Relaxed structures: P21/c La2Si2O7(011) on R3m BaTiO3(11-20)

1 cell of La2Si2O7(011) on 4 of BaTiO3(11-20), with [100] along [1-102]; the film is strained by +4.4% and +1.4% in the plane and −2.1% along its normal. The learned potential PET-MAD placed the film on the substrate, for up to three pairs of terminations. DFT then relaxed up to 6 Å on each side of the interface, with the rest of the substrate held and the rest of the film rigid, and the same atoms of each slab alone.

The strained slab of P21/c La2Si2O7(011) alone (24 La, 84 O and 24 Si atoms), relaxed in r2SCAN+rVV10:
132
Lattice="0.0153 5.6645 0 -16.0062 0 0 0 0 33.6" pbc="T T F"
La -5.89 3.161 6.617
O -6.237 0.902 6.828
O -13.969 4.958 6.766
O -13.606 2.076 7.1
O -7.934 3.629 7.081
O -0.968 2.127 7.369
La -11.794 3.691 7.497
Si -13.789 0.601 7.722
O -4.489 4.739 7.735
O -4.168 1.89 7.859
O -1.274 4.999 7.852
Si -5.13 0.565 7.956
La -15.361 3.572 8.09
O -9.953 2.239 8.196
Si -0.851 0.815 8.305
Si -8.909 3.48 8.354
O -9.902 4.771 8.523
O -12.545 0.098 8.633
O -15.195 0.668 8.645
La -2.866 3.437 9.081
O -5.707 0.596 9.505
O -12.243 2.882 9.543
O -1.56 1.317 9.672
O -7.965 3.333 9.685
La -10.787 0.723 10.059
O -14.471 3.595 10.61
O -0.994 4.076 10.621
O -3.688 4.979 10.791
Si -4.807 0.526 10.859
Si -12.857 3.353 10.947
O -3.997 1.929 11.157
Si -8.397 3.385 11.247
O -9.482 2.18 11.594
Si -15.782 3.679 11.594
O -12.18 4.691 11.568
O -9.109 4.785 11.693
La -1.724 0.62 11.81
O -12.644 2.106 11.969
O -5.733 0.104 12.116
O -7.127 3.014 12.168
O 0.005 2.308 12.437
O -15.65 4.898 12.697
La -4.834 3.528 12.858
La -7.771 0.73 13.014
La -10.819 3.451 13.353
La -13.755 0.649 13.511
O -2.929 4.94 13.671
O -2.579 1.863 13.928
O -11.464 1.155 14.195
O -12.855 4.065 14.253
O -5.955 2.075 14.402
La -0.861 3.55 14.559
O -9.461 5.055 14.681
Si -2.815 0.497 14.793
O -9.093 2.001 14.78
O -6.404 5.159 14.81
Si -10.183 0.797 15.113
O -14.676 2.293 15.152
Si -5.718 0.836 15.44
Si -13.809 3.646 15.485
O -14.817 4.921 15.645
O -1.516 0.074 15.656
O -4.139 0.579 15.727
La -7.619 3.509 16.187
O -10.595 0.814 16.682
O -1.03 2.848 16.726
O -6.466 1.354 16.776
O -12.914 3.396 16.817
La -15.888 0.698 17.308
O -3.359 3.638 17.768
O -5.983 4.127 17.84
O -8.667 4.955 17.852
Si -9.698 0.561 18.014
Si -1.782 3.372 18.058
O -8.832 1.913 18.349
Si -13.323 3.409 18.385
O -14.415 2.206 18.716
Si -4.683 3.707 18.704
O -1.077 4.712 18.687
O -14.024 4.814 18.824
La -6.639 0.65 18.941
O -1.553 2.136 19.1
O -10.648 0.134 19.246
O -12.043 3.044 19.298
O -4.911 2.339 19.567
O -4.559 4.928 19.828
La -9.75 3.559 19.988
La -12.687 0.76 20.145
La -15.734 3.481 20.483
La -2.664 0.679 20.641
O -7.845 4.97 20.801
O -7.494 1.893 21.058
O -0.373 1.185 21.325
O -1.765 4.095 21.384
O -10.87 2.105 21.533
La -5.777 3.58 21.689
O -14.377 5.085 21.812
Si -7.73 0.527 21.923
O -14.009 2.031 21.91
O -11.32 5.189 21.941
Si -15.099 0.825 22.247
O -3.538 2.302 22.332
Si -10.618 0.855 22.543
Si -2.705 3.692 22.633
O -6.394 0.147 22.729
O -3.771 4.932 22.689
O -9.04 0.594 22.854
La -12.678 3.477 23.441
O -15.505 0.883 23.811
O -11.289 1.339 23.925
O -5.897 3.028 23.954
O -1.836 3.595 24.004
La -4.731 0.783 24.352
O -8.355 3.574 24.81
O -10.999 4.016 25.043
O -13.536 5.116 24.973
Si -14.56 0.729 25.142
Si -6.756 3.559 25.207
O -13.53 1.974 25.328
Si -2.456 3.607 25.54
O -3.384 2.255 25.612
O -6.404 5.083 25.71
Si -9.649 3.589 25.817
O -3.104 5.085 25.761
La -11.633 0.547 25.936
O -15.581 0.566 26.38
O -6.58 2.452 26.395
O -9.709 2.115 26.532
O -1.347 3.278 26.666
La -1.625 0.997 26.808
O -9.461 4.834 26.882
La -7.818 0.741 27
